Relaxed crystal structures

MnVO4 (Imma), relaxed in r2SCAN:
{"group": "Imma", "cell": {"a": 6.205, "b": 5.749, "c": 6.948}, "sites": [["Mn", "4a", 0, 0, 0], ["V", "4e", 0, 0.25, 0.4597], ["O", "8h", 0, 0.0146, 0.3154], ["O", "8i", 0.2003, 0.25, -0.0095]]}

MnV2O7 (R-3), relaxed in r2SCAN:
{"group": "R-3", "cell": {"a": 5.072, "c": 20.421}, "sites": [["Mn", "3a", 0, 0, 0], ["V", "6c", 0, 0, 0.4136], ["O", "3b", 0, 0, 0.5], ["O", "18f", 0.2671, 0.3242, 0.0533]]}

Mn2V2O9 (C2/m), relaxed in r2SCAN:
{"group": "C2/m", "cell": {"a": 9.372, "b": 5.613, "c": 7.243, "beta": 92.56}, "sites": [["Mn", "4f", 0.25, 0.25, 0.5], ["V", "4i", 0.9764, 0, 0.2401], ["O", "2a", 0, 0, 0], ["O", "4i", 0.6546, 0, 0.396], ["O", "4i", 0.1454, 0, 0.3709], ["O", "8j", 0.8828, 0.2332, 0.3044]]}

Mn2V2O7 (C2/m), relaxed in r2SCAN:
{"group": "C2/m", "cell": {"a": 6.446, "b": 8.686, "c": 4.988, "beta": 102.39}, "sites": [["Mn", "4g", 0, 0.3119, 0], ["V", "4i", 0.2436, 0, 0.3984], ["O", "2c", 0, 0, 0.5], ["O", "4i", 0.5815, 0, 0.2792], ["O", "8j", 0.2699, 0.3356, 0.794]]}

MnV2O7 (C2), relaxed in r2SCAN:
{"group": "C2", "cell": {"a": 7.064, "b": 7.713, "c": 4.697, "beta": 104.51}, "sites": [["Mn", "2a", 0, 0.31, 0], ["V", "4c", 0.2043, -0.0577, 0.4112], ["O", "2b", 0, 0.8437, 0.5], ["O", "4c", 0.1311, 0.1367, 0.2609], ["O", "4c", 0.2889, 0.8171, 0.1738], ["O", "4c", 0.3785, 0.977, 0.7306]]}

MnV2O7 (C2), relaxed in r2SCAN+U:
{"group": "C2", "cell": {"a": 7.068, "b": 7.725, "c": 4.705, "beta": 104.5}, "sites": [["Mn", "2a", 0, 0.31, 0], ["V", "4c", 0.2045, -0.0574, 0.4111], ["O", "2b", 0, 0.8446, 0.5], ["O", "4c", 0.1317, 0.1371, 0.2622], ["O", "4c", 0.2877, 0.8171, 0.1733], ["O", "4c", 0.3789, 0.9775, 0.7299]]}
